Relaxed structures from a DFT study of these cases:
- W on Ga's site with added F near the interface of amorphous Al2O3 on amorphous InGaZnO4
- W on Ga's site near the interface of amorphous Al2O3 on amorphous InGaZnO4

They can include metastable forms and reference structures, such as a clean host or a free molecule. Learned potentials proposed many of the starting structures, and made any amorphous part.

A periodic cell (Al52FGa19In20O158WZn20, charge +1, net moment 1 μB), relaxed in HSE06:
271
Lattice="11 0 0 0 11 0 0 0 25.6374" pbc="T T T"
O 7.569 9.469 0.224
O 0.253 9.914 0.225
Ga 8.293 3.764 0.305
In 2.577 3.964 0.496
O 5.681 7.187 0.607
Zn 6.924 0.237 0.681
Zn 3.534 0.566 0.686
In 9.403 9.091 1.042
Ga 5.679 5.312 1.058
O 8.979 5.337 1.068
In 3.576 7.533 1.055
O 1.393 7.723 1.115
O 5.838 3.241 1.162
In 10.954 6.142 1.154
O 3.828 5.409 1.288
O 9.078 2.693 1.605
Zn 10.988 2.898 1.62
O 3.326 9.839 1.603
O 0.38 0.966 1.728
O 3.06 2.226 1.651
Zn 1.449 9.665 1.815
O 0.924 4.482 2.179
O 5.81 0.315 2.342
O 9.656 7.554 2.502
O 8.782 10.599 2.459
Ga 5.794 2.139 2.562
O 6.382 5.591 2.836
Zn 8.44 5.829 2.916
O 4.305 7.725 3.05
Ga 10.345 0.316 3.084
Ga 2.847 2.051 3.45
Zn 8.854 2.891 3.51
O 0.391 9.75 3.471
In 4.24 9.909 3.485
O 1.046 6.716 3.692
O 7.152 2.112 3.805
O 4.601 2.712 3.879
Ga 10.745 7.996 3.929
Zn 4.994 4.724 3.962
Ga 1.343 4.882 3.97
In 7.36 10.944 4.106
O 2.903 0.4 4.201
O 9.332 4.58 4.243
Zn 2.874 7.126 4.203
In 6.031 7.373 4.251
O 1.629 3.029 4.361
O 6 9.429 4.424
O 10.102 1.486 4.485
O 3.209 5.205 4.563
O 7.917 6.956 4.946
Zn 1.561 10.203 5.032
O 2.923 8.846 5.057
Ga 5.747 2.473 5.474
O 6.193 4.279 5.511
O 8.743 10.116 5.464
Zn 0.145 2.973 5.666
O 10.658 8.179 5.72
O 6.619 0.948 5.917
O 0.876 4.94 5.909
In 8.262 5.07 5.915
O 5.061 6.87 6.076
In 2.823 4.123 6.402
In 9.746 0.564 6.491
In 8.677 8.286 6.529
O 4.188 2.427 6.579
Zn 0.299 6.597 6.691
O 0.784 10.783 6.726
In 3.858 8.339 6.838
Zn 2.8 1.016 6.976
O 9.778 2.626 7.067
O 1.541 2.581 7.184
O 4.107 10.466 7.161
Zn 5.673 5.452 7.337
O 9.397 6.373 7.287
O 1.746 7.739 7.58
In 6.415 10.908 7.636
O 7.052 8.886 7.704
O 7.474 4.505 7.766
Ga 0.798 9.329 7.894
O 4.038 4.57 8.048
O 8.49 0.455 8.201
In 8.102 2.636 8.491
O 6.13 1.911 8.632
Ga 4.493 2.747 8.551
O 10.144 9.046 8.65
In 0.267 3.09 8.758
Zn 8.586 5.682 8.949
O 4.184 8.374 8.917
Ga 3.856 10.287 9.019
O 3.331 1.248 9.091
O 6.01 6.204 9.238
O 1.989 9.857 9.296
Zn 2.33 7.652 9.539
In 6.311 8.265 9.525
O 9.543 4.009 9.571
O 5.619 10.45 9.634
O 10.904 1.306 9.8
Zn 1.626 0.621 9.983
O 1.665 3.899 10.084
In 9.343 10.96 10.104
Ga 10.143 7.98 10.242
Ga 4.745 5.361 10.252
O 8.468 7.14 10.271
O 4.569 3.509 10.352
O 0.61 6.909 10.354
O 8.135 1.781 10.507
Zn 6.372 0.977 10.651
O 3.309 6.503 10.781
Ga 2.963 3.066 11.149
O 10.402 9.51 11.279
O 7.788 10.295 11.422
In 9.247 3.132 11.504
In 1.358 5.401 11.578
O 2.343 1.372 11.721
O 6.001 8.51 11.669
Zn 7.488 6.234 11.855
O 3.365 9.324 11.882
O 5.499 5.914 11.972
Ga 4.415 7.551 11.992
Zn 3.875 0.084 12.128
O 5.255 1.294 12.232
O 0.047 3.277 12.364
O 2.87 4.243 12.547
O 8.184 4.574 12.461
O 10.226 0.746 12.928
Ga 0.896 1.533 12.905
W 7.372 9.223 12.874
Ga 10.698 9.871 13.069
O 8.079 7.639 13.153
Zn 4.437 4.91 13.398
Ga 2.413 8.922 13.403
O 0.439 5.525 13.478
O 0.683 8.243 13.469
O 3.516 7.316 13.556
Ga 5.954 1.973 13.753
O 7.79 2.139 13.824
O 1.426 10.655 13.799
O 5.877 3.785 14.05
Al 0.084 3.922 14.128
Al 7.754 4.019 14.077
O 6.436 10.232 14.126
O 9.274 9.783 14.321
O 1.092 2.479 14.396
Al 0.551 6.862 14.554
In 9.26 1.065 14.857
O 9.438 3.766 14.864
O 7.394 5.505 15.097
O 3.04 9.16 15.169
O 5.333 1.368 15.431
O 4.143 5.632 15.416
Al 3.579 7.412 15.409
O 10.113 7.122 15.495
F 5.651 7.54 15.458
O 1.925 6.633 15.593
Al 1.832 10.368 15.63
Al 9.71 8.863 15.793
Al 6.22 10.862 15.756
O 3.083 3.328 15.91
Al 5.804 5.517 15.948
O 0.661 4.226 16.044
Al 1.412 2.459 16.137
Al 2.448 4.971 16.104
Al 8.581 6.408 16.075
O 7.876 0.205 16.29
O 2.194 0.902 16.309
O 0.284 9.631 16.304
O 8.162 8.173 16.361
O 10.518 1.834 16.45
Al 4.58 2.649 16.486
Al 9.813 3.526 16.687
O 5.501 9.656 16.809
O 5.74 3.974 16.889
Al 6.536 8.172 17.021
O 8.904 5.074 17.221
O 8.086 2.718 17.252
O 3.85 7.601 17.306
O 6.629 6.333 17.409
Al 7.3 4.207 17.695
O 2.63 10.065 17.691
Al 7.901 1.08 17.836
Al 4.116 9.25 17.849
O 2.466 5.179 17.864
O 4.238 1.794 17.963
O 1.517 2.527 18.069
Al 0.852 9.527 18.065
Al 2.57 0.94 18.178
Al 2.662 6.828 18.392
O 10.315 3.47 18.51
O 1.291 7.886 18.509
O 6.458 0.471 18.65
Al 10.873 1.753 18.704
Al 1.141 4.255 18.691
O 10.169 9.062 18.695
O 0.835 0.167 18.827
O 9.316 0.792 18.818
O 6.755 8.439 18.764
O 0.107 5.693 18.954
Al 7.192 6.713 19.19
Al 9.453 4.995 19.264
Al 10.659 7.396 19.319
O 7.467 4.668 19.379
O 8.924 6.764 19.353
Al 5.065 1.42 19.512
O 4.527 9.28 19.618
Al 9.456 10.282 19.727
Al 6.354 9.909 19.828
O 3.277 0.781 19.927
O 3.424 6.704 19.976
O 1.887 4.199 20.368
O 5.914 6.32 20.351
O 0.46 1.888 20.464
O 5.947 2.737 20.461
O 7.957 10.167 20.545
Al 0.973 0.162 20.739
Al 6.119 4.56 20.817
Al 4.837 7.712 20.752
O 2.004 9.686 20.848
O 5.533 0.284 20.893
O 9.762 4.649 20.983
O 0.08 7.424 21.038
Al 3.708 10.35 20.992
Al 2.938 5.438 21.097
O 10.418 10.394 21.137
O 6.199 8.727 21.448
Al 1.303 2.962 21.509
O 4.364 4.528 21.653
Al 6.58 1.608 21.83
Al 0.051 5.737 21.847
Al 1.62 8.139 21.795
O 3.616 8.289 21.99
O 1.827 6.27 22.178
Al 7.566 9.585 22.164
O 8.233 2.319 22.26
O 7.159 4.829 22.311
Al 8.833 4.167 22.413
O 1.005 0.447 22.547
O 2.691 2.425 22.521
O 0.471 3.976 22.653
O 3.844 10.899 22.78
Al 4.136 3.331 22.934
Al 10.593 10.238 22.904
O 6.965 0.08 23.011
O 9.044 9.062 23.006
O 5.59 2.35 23.135
O 9.774 5.912 23.111
Al 2.463 0.832 23.328
O 0.743 8.842 23.284
O 5.017 6.461 23.535
Al 4.146 7.933 23.622
Al 6.558 5.764 23.703
Al 9.278 7.446 23.769
Al 5.332 10.841 23.75
Al 8.691 1.719 23.879
O 9.983 0.53 24.188
O 9.305 3.528 24.193
O 7.571 7.162 24.176
O 5.368 9.13 24.237
Al 0.09 3.934 24.335
O 4.061 3.474 24.69
O 2.829 8.064 24.753
O 2.13 0.533 24.983
Al 5.71 2.638 25.028
Al 1.036 8.394 25.015
O 6.687 4.62 25.091
O 5.185 0.81 25.24
O 7.493 1.955 25.183
O 0.994 5.134 25.221
O 10.264 7.659 25.23
Al 6.56 8.224 25.184
O 0.564 2.571 25.334
Al 0.423 0.749 25.503

A periodic cell (Al52FGa19In20O158WZn20), relaxed in HSE06:
271
Lattice="11 0 0 0 11 0 0 0 25.6374" pbc="T T T"
O 7.566 9.473 0.189
O 0.253 9.914 0.184
Ga 8.284 3.762 0.301
In 2.556 3.952 0.508
O 5.649 7.183 0.567
Zn 6.991 0.251 0.738
Zn 3.553 0.565 0.7
Ga 5.666 5.307 1.042
O 8.958 5.343 1.032
In 9.4 9.092 1.01
O 5.83 3.245 1.146
In 10.942 6.135 1.14
In 3.554 7.524 1.076
O 1.382 7.729 1.101
O 3.815 5.402 1.272
O 9.079 2.695 1.593
Zn 10.988 2.891 1.643
O 0.369 0.953 1.71
O 3.07 2.207 1.679
O 3.292 9.886 1.673
Zn 1.418 9.668 1.799
O 0.937 4.488 2.138
O 5.8 0.332 2.349
O 8.729 10.64 2.364
O 9.645 7.552 2.454
Ga 5.753 2.157 2.556
O 6.362 5.592 2.802
Zn 8.411 5.838 2.895
Ga 10.294 0.317 3.05
O 4.276 7.728 3.058
O 0.34 9.745 3.434
Ga 2.835 2.056 3.479
Zn 8.853 2.908 3.507
In 4.178 9.913 3.558
O 1.042 6.705 3.66
O 7.125 2.165 3.79
O 4.583 2.727 3.894
Zn 4.974 4.746 3.95
Ga 10.722 7.966 3.892
Ga 1.307 4.873 3.966
In 7.322 10.963 4.077
O 9.37 4.608 4.19
Zn 2.863 7.104 4.233
O 1.53 3.013 4.268
In 6.014 7.384 4.259
O 2.889 0.472 4.433
O 10.058 1.489 4.44
O 5.961 9.447 4.446
O 3.183 5.178 4.569
O 7.925 6.945 4.879
O 2.883 8.851 5.062
Zn 1.432 10.111 5.051
O 8.746 10.102 5.355
Ga 5.818 2.527 5.451
O 6.214 4.34 5.481
Zn 0.194 2.934 5.676
O 10.671 8.165 5.681
O 6.667 0.988 5.912
O 0.88 4.936 5.928
In 8.319 5.071 5.892
O 5.017 6.87 6.071
In 9.714 0.558 6.428
In 8.668 8.283 6.436
Zn 2.942 1 6.549
In 2.837 4.189 6.474
O 4.269 2.498 6.599
Zn 0.299 6.603 6.714
O 0.704 10.764 6.715
In 3.831 8.35 6.858
O 1.645 2.529 7.144
O 9.819 2.63 7.051
O 4.153 10.496 7.169
Zn 5.713 5.439 7.285
O 9.39 6.403 7.287
O 1.723 7.763 7.603
O 7.043 8.88 7.598
In 6.437 10.904 7.607
O 7.497 4.487 7.736
Ga 0.784 9.37 7.929
O 4.08 4.597 8.14
O 8.5 0.455 8.167
In 8.138 2.628 8.47
Ga 4.498 2.72 8.56
O 6.153 1.909 8.653
In 0.297 3.09 8.698
O 10.136 9.089 8.725
Zn 8.583 5.682 8.938
O 4.188 8.399 8.944
Ga 3.897 10.329 9.029
O 6.049 6.194 9.207
O 3.458 1.245 9.281
O 2.009 9.889 9.293
In 6.323 8.238 9.413
O 9.543 4.002 9.568
Zn 2.279 7.683 9.553
O 5.721 10.408 9.657
O 10.924 1.353 9.832
Zn 1.658 0.679 9.924
In 9.409 10.939 10.037
O 1.699 3.871 10.053
Ga 4.702 5.347 10.12
O 8.424 7.169 10.295
Ga 10.128 7.984 10.286
O 4.634 3.494 10.394
O 0.581 6.895 10.395
O 8.154 1.691 10.521
Zn 6.281 1.13 10.556
O 3.267 6.459 10.718
Ga 2.997 3.05 11.128
O 10.421 9.524 11.309
In 9.263 3.093 11.475
In 1.303 5.329 11.566
O 2.344 1.38 11.75
O 7.967 10.267 11.749
Zn 7.478 6.192 11.82
O 5.864 8.623 11.806
O 5.483 5.98 11.915
Ga 4.291 7.509 11.934
O 3.305 9.288 11.861
Zn 3.828 0.075 12.043
O 5.315 1.166 12.265
O 0.055 3.311 12.363
O 2.869 4.229 12.536
O 8.196 4.55 12.459
O 10.233 0.78 12.943
Ga 0.9 1.555 12.902
W 7.184 9.214 12.885
Ga 10.692 9.897 13.096
O 8.037 7.708 13.163
Zn 4.447 4.923 13.333
Ga 2.394 8.93 13.414
O 0.446 5.524 13.506
O 0.67 8.252 13.503
O 3.487 7.303 13.556
Ga 5.943 1.979 13.75
O 1.432 10.657 13.826
O 7.775 2.127 13.883
O 5.872 3.795 14.015
Al 0.077 3.926 14.138
Al 7.763 4.004 14.077
O 6.414 10.101 14.261
O 1.071 2.479 14.414
O 9.358 9.838 14.425
Al 0.558 6.865 14.568
In 9.276 1.045 14.877
O 9.44 3.766 14.88
O 7.4 5.503 15.093
O 3.057 9.156 15.178
O 5.322 1.366 15.435
O 4.143 5.632 15.416
Al 3.571 7.404 15.409
O 10.123 7.114 15.52
F 5.662 7.536 15.462
O 1.923 6.632 15.62
Al 1.844 10.363 15.64
Al 9.749 8.858 15.843
Al 6.205 10.885 15.843
O 3.08 3.324 15.915
Al 5.804 5.518 15.936
Al 1.411 2.453 16.15
O 0.662 4.22 16.076
Al 2.452 4.968 16.11
Al 8.587 6.405 16.081
O 7.864 0.22 16.319
O 2.201 0.898 16.325
O 0.332 9.606 16.347
O 8.176 8.168 16.381
O 10.522 1.829 16.485
Al 4.575 2.65 16.491
Al 9.819 3.525 16.699
O 5.498 9.644 16.848
O 5.745 3.971 16.874
Al 6.546 8.166 17.03
O 8.907 5.074 17.228
O 8.089 2.725 17.276
O 3.855 7.588 17.316
O 6.632 6.322 17.41
Al 7.298 4.216 17.693
O 2.651 10.066 17.718
Al 7.907 1.09 17.86
O 2.481 5.168 17.873
Al 4.119 9.228 17.877
O 4.245 1.797 17.971
O 1.527 2.524 18.082
Al 0.883 9.521 18.094
Al 2.578 0.936 18.19
Al 2.674 6.814 18.404
O 10.32 3.467 18.52
O 1.31 7.878 18.537
O 6.457 0.466 18.651
Al 10.878 1.749 18.7
Al 1.142 4.253 18.688
O 10.182 9.056 18.7
O 0.843 0.166 18.836
O 9.322 0.788 18.833
O 6.764 8.427 18.773
O 0.108 5.692 18.94
Al 7.197 6.703 19.198
Al 9.458 4.991 19.264
Al 10.665 7.389 19.322
O 7.465 4.669 19.38
O 8.928 6.76 19.359
Al 5.067 1.411 19.522
O 4.536 9.265 19.637
Al 9.463 10.275 19.734
Al 6.357 9.896 19.839
O 3.289 0.772 19.936
O 3.433 6.697 19.991
O 1.882 4.204 20.369
O 5.916 6.312 20.354
O 0.461 1.886 20.468
O 5.952 2.729 20.458
O 7.963 10.158 20.546
Al 0.975 0.164 20.747
Al 6.118 4.551 20.818
Al 4.845 7.7 20.779
O 1.999 9.683 20.837
O 5.545 0.276 20.897
O 9.769 4.642 20.979
O 0.082 7.414 21.039
Al 3.708 10.333 21.008
Al 2.94 5.431 21.106
O 10.421 10.394 21.144
Al 1.302 2.964 21.509
O 6.211 8.717 21.454
O 4.363 4.511 21.647
Al 6.583 1.603 21.833
Al 1.62 8.139 21.792
Al 0.054 5.732 21.852
O 3.615 8.314 21.991
O 1.834 6.273 22.182
Al 7.571 9.586 22.172
O 8.233 2.319 22.252
O 7.159 4.826 22.303
Al 8.834 4.172 22.412
O 2.689 2.422 22.513
O 1.017 0.44 22.551
O 0.477 3.982 22.651
O 3.854 10.906 22.784
Al 4.133 3.323 22.938
Al 10.598 10.236 22.912
O 6.971 0.081 23.011
O 9.05 9.059 23.004
O 5.588 2.344 23.132
O 9.759 5.909 23.095
Al 2.472 0.834 23.334
O 0.752 8.839 23.273
O 5.011 6.469 23.467
Al 4.143 7.939 23.625
Al 6.545 5.765 23.689
Al 9.267 7.439 23.763
Al 5.341 10.847 23.765
Al 8.694 1.725 23.874
O 9.986 0.538 24.175
O 9.31 3.526 24.178
O 7.558 7.163 24.162
O 5.366 9.132 24.224
Al 0.092 3.934 24.336
O 4.046 3.46 24.69
O 2.834 8.072 24.758
O 2.144 0.541 24.99
Al 5.706 2.632 25.028
Al 1.036 8.387 25.004
O 6.667 4.615 25.065
O 5.194 0.81 25.248
O 7.496 1.961 25.175
O 0.991 5.149 25.195
O 10.265 7.654 25.206
Al 6.552 8.227 25.177
O 0.577 2.576 25.332
Al 0.431 0.753 25.498

A periodic cell (Al52Ga20In20O158Zn20), relaxed in r2SCAN:
270
Lattice="11 0 0 0 11 0 0 0 25.6374" pbc="T T T"
O 7.588 9.477 0.222
O 0.298 9.902 0.194
Ga 8.301 3.761 0.335
In 2.568 3.954 0.494
O 5.702 7.124 0.602
Zn 6.971 0.256 0.729
Zn 3.573 0.584 0.752
In 9.441 9.1 1.037
Ga 5.679 5.257 1.112
O 8.941 5.351 1.093
In 3.58 7.51 1.075
O 1.4 7.724 1.118
O 5.868 3.226 1.209
In 10.947 6.144 1.194
O 3.827 5.386 1.291
O 9.159 2.667 1.555
Zn 0.057 2.862 1.639
O 3.379 9.798 1.552
O 0.421 0.941 1.712
O 3.048 2.242 1.66
Zn 1.505 9.679 1.813
O 0.943 4.468 2.154
O 5.801 0.324 2.329
O 8.815 10.614 2.409
O 9.647 7.553 2.504
Ga 5.867 2.147 2.661
O 6.386 5.518 2.879
Zn 8.448 5.843 2.973
O 4.302 7.685 3.047
Ga 10.377 0.31 3.077
O 0.405 9.736 3.436
Ga 2.874 2.076 3.477
Zn 8.939 2.897 3.464
In 4.298 9.894 3.466
O 1.054 6.721 3.625
O 7.315 2.045 3.76
O 4.622 2.684 3.926
Ga 1.341 4.888 3.936
Ga 10.762 7.996 3.916
O 2.871 0.357 4.04
Zn 4.999 4.652 4.044
In 7.379 10.914 4.061
O 9.416 4.567 4.222
Zn 2.877 7.127 4.222
In 6.036 7.282 4.247
O 6.096 9.316 4.286
O 1.612 3.035 4.378
O 10.166 1.476 4.469
O 3.197 5.211 4.533
O 7.949 6.876 4.944
O 2.939 8.862 5.029
Zn 1.593 10.233 4.986
O 8.723 10.155 5.507
Zn 0.026 3.068 5.63
O 6.162 4.173 5.573
O 6.209 0.71 5.657
O 10.687 8.217 5.698
Ga 5.574 2.405 5.77
O 0.81 4.999 5.841
In 8.307 4.969 5.93
O 5.024 6.863 6.074
In 2.687 4.153 6.382
In 9.73 0.643 6.494
O 3.84 2.387 6.504
In 8.699 8.288 6.55
Zn 0.302 6.634 6.693
O 0.802 10.847 6.676
In 3.868 8.382 6.844
O 9.496 2.759 6.867
Zn 2.538 1.016 7.056
O 1.294 2.663 7.222
O 3.97 10.499 7.177
Zn 5.612 5.456 7.335
O 9.436 6.35 7.276
O 1.772 7.758 7.534
In 6.346 10.913 7.528
O 6.984 8.88 7.654
O 7.41 4.639 7.784
Ga 0.789 9.343 7.801
O 5.994 2.135 7.896
O 3.942 4.578 7.985
O 8.383 0.522 8.163
In 7.96 2.713 8.398
O 10.097 8.982 8.418
Ga 4.35 2.778 8.494
In 0.211 3.189 8.874
Zn 8.512 5.752 8.928
O 4.164 8.467 8.955
O 3.209 1.315 9.097
Ga 3.8 10.377 9.052
O 5.932 6.224 9.212
O 1.903 9.886 9.266
O 9.467 4.079 9.549
Zn 2.325 7.73 9.504
In 6.282 8.279 9.502
O 5.592 10.648 9.547
O 10.772 1.294 9.659
Zn 1.478 0.596 10.036
In 9.168 0.068 10.13
Ga 10.103 7.998 10.056
O 1.664 3.914 10.176
O 8.409 7.212 10.178
O 4.584 3.482 10.298
Ga 4.816 5.345 10.333
O 0.614 6.972 10.293
O 7.777 2.006 10.389
O 3.32 6.511 10.704
Zn 6.265 0.862 10.923
O 10.29 9.507 11.094
Ga 2.993 3.027 11.193
In 8.971 3.256 11.443
In 1.541 5.534 11.532
O 7.676 10.608 11.467
O 5.941 8.421 11.586
O 2.21 1.39 11.696
O 3.348 9.407 11.849
O 5.501 5.94 12.027
Zn 7.58 6.587 11.998
Ga 4.322 7.596 11.965
O 5.046 1.443 12.344
O 10.764 3.006 12.314
Zn 3.651 0.186 12.524
O 8.176 4.796 12.528
O 2.963 4.258 12.558
Ga 7.086 9.404 12.693
O 10.245 0.41 12.938
O 8.438 8.17 12.923
Ga 9.995 9.399 12.941
Ga 0.828 1.325 12.986
Ga 2.276 9.022 13.305
Zn 4.541 4.919 13.432
O 0.404 5.446 13.35
O 3.167 7.29 13.389
O 0.558 8.31 13.457
Ga 5.996 1.948 13.81
O 7.854 2.174 13.784
Al 10.915 3.831 13.86
O 1.905 10.859 13.86
O 6.228 10.316 14
Al 7.768 4.096 14.1
O 5.942 3.777 14.189
O 1.012 2.534 14.373
Al 0.598 6.806 14.393
O 9.492 9.823 14.704
In 9.248 0.899 14.82
O 9.446 3.866 14.899
O 7.484 5.646 15.102
O 4.647 6.111 15.12
O 3.124 9.1 15.116
Al 3.462 7.38 15.293
O 5.33 1.379 15.505
O 1.95 6.445 15.484
O 10.305 7.031 15.535
Al 6.168 10.792 15.647
Al 2.062 10.39 15.673
O 3.124 3.468 15.858
Al 5.965 5.577 16.029
Al 10.014 8.795 15.97
Al 1.323 2.403 16.129
Al 8.764 6.36 16.086
Al 2.193 4.887 16.23
O 7.78 0.126 16.285
O 2.293 0.967 16.341
O 0.593 4.136 16.343
O 10.508 1.77 16.432
O 0.585 9.557 16.381
Al 4.586 2.716 16.488
O 8.443 8.101 16.511
Al 9.819 3.467 16.702
O 5.618 9.451 16.722
O 5.768 4.062 16.951
O 3.79 7.544 17.24
Al 6.913 8.355 17.225
O 8.077 2.607 17.254
O 8.844 5.007 17.263
O 6.567 6.584 17.419
O 2.808 10.099 17.692
Al 7.884 0.964 17.822
Al 7.323 4.046 17.78
Al 4.221 9.138 17.82
O 2.495 5.149 17.927
O 4.27 1.915 18.013
O 1.514 2.486 18.113
Al 1.019 9.503 18.13
Al 2.64 0.972 18.207
Al 2.741 6.789 18.437
O 10.257 3.388 18.567
O 1.377 7.847 18.581
O 6.436 0.403 18.673
Al 10.875 1.692 18.74
Al 1.113 4.207 18.684
O 10.245 9.025 18.672
O 0.915 0.141 18.845
O 9.331 0.685 18.786
O 0.092 5.656 18.883
O 7.022 8.542 18.928
Al 7.235 6.714 19.227
Al 9.465 4.957 19.286
Al 10.706 7.355 19.319
O 7.46 4.667 19.398
O 8.962 6.73 19.386
Al 5.09 1.416 19.538
O 4.622 9.202 19.61
Al 9.466 10.201 19.749
O 3.336 0.757 19.941
Al 6.401 9.933 19.935
O 3.486 6.669 20.02
O 1.857 4.189 20.381
O 5.963 6.328 20.379
O 0.454 1.839 20.5
O 6.009 2.714 20.466
O 8 10.267 20.663
Al 1.006 0.122 20.755
Al 6.135 4.545 20.843
Al 4.885 7.689 20.824
O 2.046 9.65 20.818
O 5.55 0.275 20.938
O 9.792 4.623 20.998
O 0.125 7.371 21.035
Al 3.749 10.31 21.018
Al 2.954 5.397 21.111
O 10.475 10.308 21.134
Al 1.302 2.936 21.527
O 6.244 8.732 21.512
O 4.384 4.48 21.632
Al 1.654 8.114 21.805
Al 6.615 1.587 21.869
Al 0.085 5.708 21.883
O 3.65 8.319 22.006
O 1.873 6.25 22.207
Al 7.6 9.594 22.248
O 8.267 2.299 22.28
O 7.184 4.816 22.32
Al 8.853 4.148 22.435
O 2.709 2.404 22.515
O 1.05 0.398 22.558
O 0.495 3.963 22.676
O 3.875 10.88 22.804
Al 4.155 3.31 22.948
Al 10.627 10.207 22.922
O 9.084 9.045 23.044
O 6.976 0.075 23.08
O 5.622 2.359 23.144
O 9.787 5.896 23.119
O 0.777 8.806 23.28
Al 2.499 0.817 23.351
O 5.035 6.442 23.439
Al 4.168 7.911 23.64
Al 6.565 5.744 23.72
Al 9.285 7.419 23.798
Al 5.341 10.816 23.815
Al 8.718 1.708 23.913
O 10.018 0.521 24.186
O 9.322 3.521 24.208
O 7.575 7.146 24.193
O 5.379 9.099 24.28
Al 0.1 3.933 24.361
O 4.073 3.47 24.696
O 2.841 8.007 24.745
O 2.181 0.528 25.006
Al 1.061 8.361 25.023
Al 5.731 2.643 25.059
O 6.679 4.574 25.081
O 7.513 1.942 25.207
O 0.982 5.165 25.218
O 10.277 7.641 25.241
Al 6.584 8.207 25.234
O 5.195 0.823 25.262
O 0.618 2.565 25.322
Al 0.468 0.737 25.505
